Relaxed structures from a DFT study of the etch step (*Si)2(*SiH)SiCl + H2O(g) → (*Si)2SiCl(OH) + *SiH2 (H2O breaking the Si-Si dimer bond) on Si(100)-(2×1), with one H on each dimer atom

They can include metastable forms, forms that only their symmetry keeps from distorting, and reference structures, such as a clean host or a free molecule. Many lattices were held, and may come from another functional. Learned potentials proposed many of the starting structures, and made any amorphous part.

A slab (1 Cl, 25 H, 1 O and 56 Si atoms), relaxed in r2SCAN+rVV10 with the first 32 atoms held:
83
Lattice="10.8715 0 0 0 10.8715 0 0 0 25" pbc="T T F"
H 0.806 0.806 6.005
H 6.239 0.804 6
H 1.912 1.912 6.005
H 7.35 1.914 6
H 3.524 3.524 6.005
H 8.957 3.522 6
H 4.63 4.63 6.005
H 10.068 4.632 6
H 0.804 6.239 6
H 6.242 6.242 6.005
H 7.348 7.348 6.005
H 1.914 7.35 6
H 3.522 8.957 6
H 8.959 8.959 6.005
H 4.632 10.068 6
H 10.066 10.066 6.005
Si 0 0 6.928
Si 5.436 0 6.928
Si 2.718 2.718 6.928
Si 8.154 2.718 6.928
Si 0 5.436 6.928
Si 5.436 5.436 6.928
Si 2.718 8.154 6.928
Si 8.154 8.154 6.928
Si 4.077 1.359 8.287
Si 9.513 1.359 8.287
Si 1.359 4.077 8.287
Si 6.795 4.077 8.287
Si 4.077 6.795 8.287
Si 9.513 6.795 8.287
Si 1.359 9.513 8.287
Si 6.795 9.513 8.287
Si 8.128 0.024 9.642
Si 5.46 2.691 9.643
Si 10.85 2.742 9.643
Si 8.179 5.412 9.639
Si 2.695 5.456 9.642
Si 0.022 8.129 9.641
Si 5.411 8.18 9.642
Si 2.74 10.853 9.642
Si 1.361 1.362 10.921
Si 4.074 4.07 10.915
Si 6.799 6.798 10.908
Si 9.511 9.512 10.913
Si 6.795 1.359 11.087
Si 9.511 4.075 11.081
Si 1.358 6.791 11.081
Si 4.077 9.52 11.079
Si 10.87 -0.001 12.225
Si 2.724 2.715 12.248
Si 5.444 5.429 12.213
Si 8.154 8.153 12.229
Si 5.433 0.003 12.491
Si 8.159 2.714 12.484
Si 10.868 5.432 12.484
Si 2.713 8.162 12.468
Si 9.598 1.283 13.722
Si 1.417 3.988 13.737
Si 6.722 4.154 13.716
Si 4.166 6.736 13.683
Si 9.437 6.872 13.724
Si 6.873 9.436 13.72
Si 1.284 9.595 13.713
Si 3.997 1.427 13.75
Si 4.935 3.234 14.941
Si 3.237 4.947 14.88
Si 7.643 5.944 14.936
Si 5.942 7.646 14.934
Si 10.371 8.662 14.936
Si 8.666 10.363 14.934
Si 2.208 0.489 14.967
Si 0.507 2.193 14.972
H 2.579 0.033 16.334
H 0.085 2.576 16.348
H 5.32 2.92 16.349
H 8.005 5.565 16.334
H 5.552 8.017 16.326
H 10.746 8.287 16.331
H 8.285 10.741 16.327
Cl 2.728 5.636 16.805
O 2.7 2.448 17.51
H 2.611 3.405 17.606
H 3.614 2.269 17.755

A slab (1 Cl, 25 H, 1 O and 56 Si atoms), relaxed in r2SCAN+rVV10 with the first 32 atoms held:
83
Lattice="10.8715 0 0 0 10.8715 0 0 0 25" pbc="T T F"
H 0.806 0.806 6.005
H 6.239 0.804 6
H 1.912 1.912 6.005
H 7.35 1.914 6
H 3.524 3.524 6.005
H 8.957 3.522 6
H 4.63 4.63 6.005
H 10.068 4.632 6
H 0.804 6.239 6
H 6.242 6.242 6.005
H 7.348 7.348 6.005
H 1.914 7.35 6
H 3.522 8.957 6
H 8.959 8.959 6.005
H 4.632 10.068 6
H 10.066 10.066 6.005
Si 0 0 6.928
Si 5.436 0 6.928
Si 2.718 2.718 6.928
Si 8.154 2.718 6.928
Si 0 5.436 6.928
Si 5.436 5.436 6.928
Si 2.718 8.154 6.928
Si 8.154 8.154 6.928
Si 4.077 1.359 8.287
Si 9.513 1.359 8.287
Si 1.359 4.077 8.287
Si 6.795 4.077 8.287
Si 4.077 6.795 8.287
Si 9.513 6.795 8.287
Si 1.359 9.513 8.287
Si 6.795 9.513 8.287
Si 8.128 0.023 9.642
Si 5.459 2.692 9.642
Si 10.85 2.742 9.643
Si 8.178 5.413 9.64
Si 2.695 5.456 9.642
Si 0.022 8.129 9.641
Si 5.412 8.18 9.642
Si 2.74 10.853 9.642
Si 1.362 1.363 10.921
Si 4.075 4.071 10.915
Si 6.798 6.798 10.909
Si 9.51 9.512 10.911
Si 6.793 1.358 11.085
Si 9.511 4.075 11.081
Si 1.358 6.791 11.079
Si 4.077 9.519 11.081
Si 2.728 2.713 12.248
Si 5.443 5.431 12.215
Si 8.155 8.153 12.23
Si 10.869 10.87 12.221
Si 5.434 0.003 12.492
Si 8.155 2.717 12.482
Si 10.868 5.435 12.483
Si 2.712 8.16 12.469
Si 9.592 1.28 13.716
Si 1.422 3.993 13.731
Si 6.716 4.153 13.715
Si 4.165 6.734 13.69
Si 9.435 6.871 13.724
Si 6.873 9.434 13.722
Si 1.28 9.592 13.71
Si 4.003 1.431 13.754
Si 3.241 4.939 14.887
Si 7.644 5.94 14.936
Si 5.943 7.643 14.937
Si 10.37 8.66 14.935
Si 8.666 10.362 14.935
Si 2.208 0.487 14.956
Si 0.507 2.192 14.952
Si 4.944 3.227 14.958
H 2.561 0.033 16.329
H 0.089 2.573 16.333
H 8.016 5.559 16.331
H 5.548 8.016 16.326
H 10.752 8.288 16.329
H 8.291 10.742 16.33
H 5.339 2.911 16.356
Cl 2.704 5.616 16.809
O 2.875 2.46 17.487
H 2.762 3.411 17.619
H 2.1 2.064 17.898

A slab (1 Cl, 25 H, 1 O and 56 Si atoms), relaxed in r2SCAN+rVV10 with the first 32 atoms held:
83
Lattice="10.8715 0 0 0 10.8715 0 0 0 25" pbc="T T F"
H 0.806 0.806 6.005
H 6.239 0.804 6
H 1.912 1.912 6.005
H 7.35 1.914 6
H 3.524 3.524 6.005
H 8.957 3.522 6
H 4.63 4.63 6.005
H 10.068 4.632 6
H 0.804 6.239 6
H 6.242 6.242 6.005
H 7.348 7.348 6.005
H 1.914 7.35 6
H 3.522 8.957 6
H 8.959 8.959 6.005
H 4.632 10.068 6
H 10.066 10.066 6.005
Si 0 0 6.928
Si 5.436 0 6.928
Si 2.718 2.718 6.928
Si 8.154 2.718 6.928
Si 0 5.436 6.928
Si 5.436 5.436 6.928
Si 2.718 8.154 6.928
Si 8.154 8.154 6.928
Si 4.077 1.359 8.287
Si 9.513 1.359 8.287
Si 1.359 4.077 8.287
Si 6.795 4.077 8.287
Si 4.077 6.795 8.287
Si 9.513 6.795 8.287
Si 1.359 9.513 8.287
Si 6.795 9.513 8.287
Si 8.129 0.023 9.642
Si 5.459 2.692 9.642
Si 10.85 2.742 9.643
Si 8.178 5.412 9.64
Si 2.695 5.456 9.642
Si 0.022 8.129 9.641
Si 5.412 8.18 9.641
Si 2.74 10.853 9.642
Si 1.362 1.363 10.921
Si 4.074 4.07 10.915
Si 6.799 6.798 10.909
Si 9.511 9.512 10.912
Si 6.794 1.358 11.085
Si 9.511 4.075 11.081
Si 1.358 6.791 11.08
Si 4.077 9.519 11.08
Si 10.87 -0.001 12.223
Si 2.725 2.715 12.248
Si 5.443 5.43 12.214
Si 8.155 8.153 12.229
Si 5.434 0.003 12.491
Si 8.157 2.714 12.483
Si 10.868 5.434 12.483
Si 2.712 8.161 12.469
Si 9.598 1.282 13.719
Si 1.417 3.988 13.733
Si 6.72 4.155 13.714
Si 4.165 6.735 13.687
Si 9.436 6.872 13.723
Si 6.874 9.435 13.722
Si 1.282 9.594 13.711
Si 3.996 1.427 13.752
Si 4.936 3.233 14.943
Si 3.233 4.945 14.883
Si 7.644 5.942 14.937
Si 5.943 7.644 14.935
Si 10.371 8.661 14.935
Si 8.668 10.363 14.935
Si 2.203 0.489 14.965
Si 0.505 2.194 14.968
H 2.577 0.028 16.328
H 0.082 2.583 16.34
H 5.336 2.91 16.345
H 8.015 5.561 16.331
H 5.548 8.017 16.324
H 10.75 8.286 16.329
H 8.292 10.74 16.33
Cl 2.697 5.634 16.802
O 2.658 2.469 17.467
H 2.631 3.428 17.59
H 3.53 2.21 17.784

A slab (1 Cl, 25 H, 1 O and 56 Si atoms), relaxed in r2SCAN+rVV10 with the first 32 atoms held:
83
Lattice="10.8715 0 0 0 10.8715 0 0 0 25" pbc="T T F"
H 0.806 0.806 6.005
H 6.239 0.804 6
H 1.912 1.912 6.005
H 7.35 1.914 6
H 3.524 3.524 6.005
H 8.957 3.522 6
H 4.63 4.63 6.005
H 10.068 4.632 6
H 0.804 6.239 6
H 6.242 6.242 6.005
H 7.348 7.348 6.005
H 1.914 7.35 6
H 3.522 8.957 6
H 8.959 8.959 6.005
H 4.632 10.068 6
H 10.066 10.066 6.005
Si 0 0 6.928
Si 5.436 0 6.928
Si 2.718 2.718 6.928
Si 8.154 2.718 6.928
Si 0 5.436 6.928
Si 5.436 5.436 6.928
Si 2.718 8.154 6.928
Si 8.154 8.154 6.928
Si 4.077 1.359 8.287
Si 9.513 1.359 8.287
Si 1.359 4.077 8.287
Si 6.795 4.077 8.287
Si 4.077 6.795 8.287
Si 9.513 6.795 8.287
Si 1.359 9.513 8.287
Si 6.795 9.513 8.287
Si 8.128 0.025 9.643
Si 0 2.734 9.643
Si 5.46 2.693 9.644
Si 8.162 5.419 9.638
Si 2.692 5.462 9.645
Si 0.019 8.134 9.64
Si 5.421 8.152 9.644
Si 2.735 10.863 9.637
Si 4.076 4.077 10.916
Si 9.509 9.512 10.916
Si 1.391 1.379 10.955
Si 9.52 4.085 11.035
Si 6.775 6.761 10.96
Si 4.071 9.507 11.033
Si 6.794 1.362 11.087
Si 1.352 6.8 11.08
Si 0.003 0.007 12.225
Si 8.147 8.147 12.231
Si 2.763 2.752 12.294
Si 5.4 5.388 12.299
Si 8.183 2.751 12.442
Si 5.408 10.84 12.439
Si 10.836 5.446 12.457
Si 2.706 8.192 12.451
Si 9.585 1.3 13.693
Si 4.029 1.391 13.741
Si 1.379 4.02 13.709
Si 4.134 6.786 13.705
Si 9.426 6.879 13.734
Si 6.852 9.436 13.697
Si 1.268 9.596 13.727
Si 6.759 4.123 13.751
Si 2.204 0.505 14.947
Si 0.496 2.209 14.937
Si 5.941 7.658 14.946
Si 10.323 8.7 14.931
Si 8.636 10.389 14.894
H 6.765 1.369 15.004
Si 5.714 2.434 15.008
Si 2.809 5.358 14.994
Si 7.642 5.948 14.958
O 3.873 4.477 15.896
H 2.559 0.132 16.348
H 0.116 2.586 16.332
H 5.557 8.045 16.335
H 8.283 10.746 16.299
H 5.457 2.665 16.449
H 8.019 5.593 16.358
Cl 1.647 6.407 16.358
H 10.616 8.421 16.361
H 3.52 3.965 16.631

A slab (1 Cl, 25 H, 1 O and 56 Si atoms), relaxed in r2SCAN+rVV10 with the first 32 atoms held:
83
Lattice="10.8715 0 0 0 10.8715 0 0 0 25" pbc="T T F"
H 0.806 0.806 6.005
H 6.239 0.804 6
H 1.912 1.912 6.005
H 7.35 1.914 6
H 3.524 3.524 6.005
H 8.957 3.522 6
H 4.63 4.63 6.005
H 10.068 4.632 6
H 0.804 6.239 6
H 6.242 6.242 6.005
H 7.348 7.348 6.005
H 1.914 7.35 6
H 3.522 8.957 6
H 8.959 8.959 6.005
H 4.632 10.068 6
H 10.066 10.066 6.005
Si 0 0 6.928
Si 5.436 0 6.928
Si 2.718 2.718 6.928
Si 8.154 2.718 6.928
Si 0 5.436 6.928
Si 5.436 5.436 6.928
Si 2.718 8.154 6.928
Si 8.154 8.154 6.928
Si 4.077 1.359 8.287
Si 9.513 1.359 8.287
Si 1.359 4.077 8.287
Si 6.795 4.077 8.287
Si 4.077 6.795 8.287
Si 9.513 6.795 8.287
Si 1.359 9.513 8.287
Si 6.795 9.513 8.287
Si 8.131 0.022 9.641
Si 0 2.735 9.642
Si 5.459 2.694 9.642
Si 8.163 5.421 9.639
Si 2.691 5.463 9.646
Si 0.022 8.132 9.643
Si 5.418 8.155 9.642
Si 2.733 10.862 9.64
Si 4.076 4.077 10.914
Si 9.511 9.513 10.917
Si 1.388 1.381 10.956
Si 9.531 4.094 11.036
Si 6.773 6.766 10.955
Si 4.059 9.495 11.038
Si 6.796 1.359 11.078
Si 1.355 6.8 11.088
Si 0.005 0.007 12.227
Si 8.146 8.148 12.229
Si 2.756 2.76 12.293
Si 5.394 5.398 12.291
Si 8.195 2.746 12.423
Si 5.409 10.832 12.424
Si 10.849 5.445 12.473
Si 2.709 8.176 12.476
Si 9.59 1.309 13.69
Si 4.016 1.374 13.716
Si 1.399 4.023 13.739
Si 6.78 4.138 13.713
Si 4.131 6.753 13.739
Si 9.429 6.889 13.737
Si 6.843 9.434 13.691
Si 1.263 9.596 13.737
Si 0.496 2.211 14.947
Si 5.7 2.456 14.944
Si 5.942 7.655 14.949
Si 10.296 8.728 14.932
Si 8.615 10.409 14.878
Si 2.202 0.505 14.956
Si 7.648 5.949 14.956
Si 2.774 5.379 15.088
H 6.735 1.421 15.21
H 4.21 3.95 16.183
Cl 1.536 6.625 16.169
H 0.105 2.577 16.339
H 5.3 2.859 16.328
O 3.528 4.621 16.322
H 5.574 8.044 16.341
H 8.26 10.765 16.282
H 2.577 0.132 16.351
H 8.021 5.572 16.35
H 10.536 8.49 16.379

A slab (1 Cl, 25 H, 1 O and 56 Si atoms), relaxed in r2SCAN+rVV10 with the first 32 atoms held:
83
Lattice="10.8715 0 0 0 10.8715 0 0 0 25" pbc="T T F"
H 0.806 0.806 6.006
H 6.239 0.804 6
H 1.912 1.912 6.006
H 7.35 1.914 6
H 3.524 3.524 6.006
H 8.957 3.522 6
H 4.63 4.63 6.006
H 10.068 4.632 6
H 0.804 6.239 6
H 6.242 6.242 6.006
H 7.348 7.348 6.006
H 1.914 7.35 6
H 3.522 8.957 6
H 8.959 8.959 6.006
H 4.632 10.068 6
H 10.066 10.066 6.006
Si 0 0 6.928
Si 5.436 0 6.928
Si 2.718 2.718 6.928
Si 8.154 2.718 6.928
Si 0 5.436 6.928
Si 5.436 5.436 6.928
Si 2.718 8.154 6.928
Si 8.154 8.154 6.928
Si 4.077 1.359 8.287
Si 9.513 1.359 8.287
Si 1.359 4.077 8.287
Si 6.795 4.077 8.287
Si 4.077 6.795 8.287
Si 9.513 6.795 8.287
Si 1.359 9.513 8.287
Si 6.795 9.513 8.287
Si 8.129 0.025 9.644
Si 0.001 2.733 9.644
Si 5.461 2.693 9.644
Si 8.162 5.419 9.637
Si 2.692 5.462 9.646
Si 0.02 8.134 9.64
Si 5.42 8.155 9.644
Si 2.735 10.863 9.639
Si 4.076 4.076 10.917
Si 9.511 9.514 10.917
Si 1.392 1.379 10.96
Si 9.518 4.083 11.033
Si 6.775 6.763 10.956
Si 4.069 9.506 11.038
Si 6.793 1.36 11.088
Si 1.355 6.803 11.081
Si 0.006 0.006 12.231
Si 8.146 8.148 12.229
Si 2.766 2.752 12.301
Si 5.402 5.39 12.295
Si 8.186 2.747 12.441
Si 5.404 10.843 12.444
Si 10.834 5.447 12.45
Si 2.708 8.19 12.459
Si 9.587 1.299 13.697
Si 1.365 4.018 13.705
Si 6.76 4.123 13.743
Si 4.133 6.773 13.711
Si 9.429 6.882 13.729
Si 6.853 9.438 13.697
Si 1.272 9.598 13.735
Si 4.029 1.392 13.754
Si 0.493 2.211 14.946
Si 7.646 5.946 14.95
Si 5.943 7.655 14.94
Si 10.324 8.699 14.933
Si 8.636 10.388 14.896
Si 2.203 0.51 14.96
H 6.784 1.387 15.002
Si 5.719 2.436 15.01
Si 2.794 5.341 14.994
O 3.673 4.273 15.894
H 0.106 2.595 16.335
H 5.564 8.034 16.334
H 8.281 10.743 16.301
H 2.556 0.132 16.359
H 8.019 5.59 16.352
Cl 1.742 6.5 16.359
H 10.606 8.408 16.363
H 5.491 2.693 16.452
H 4.169 4.621 16.643
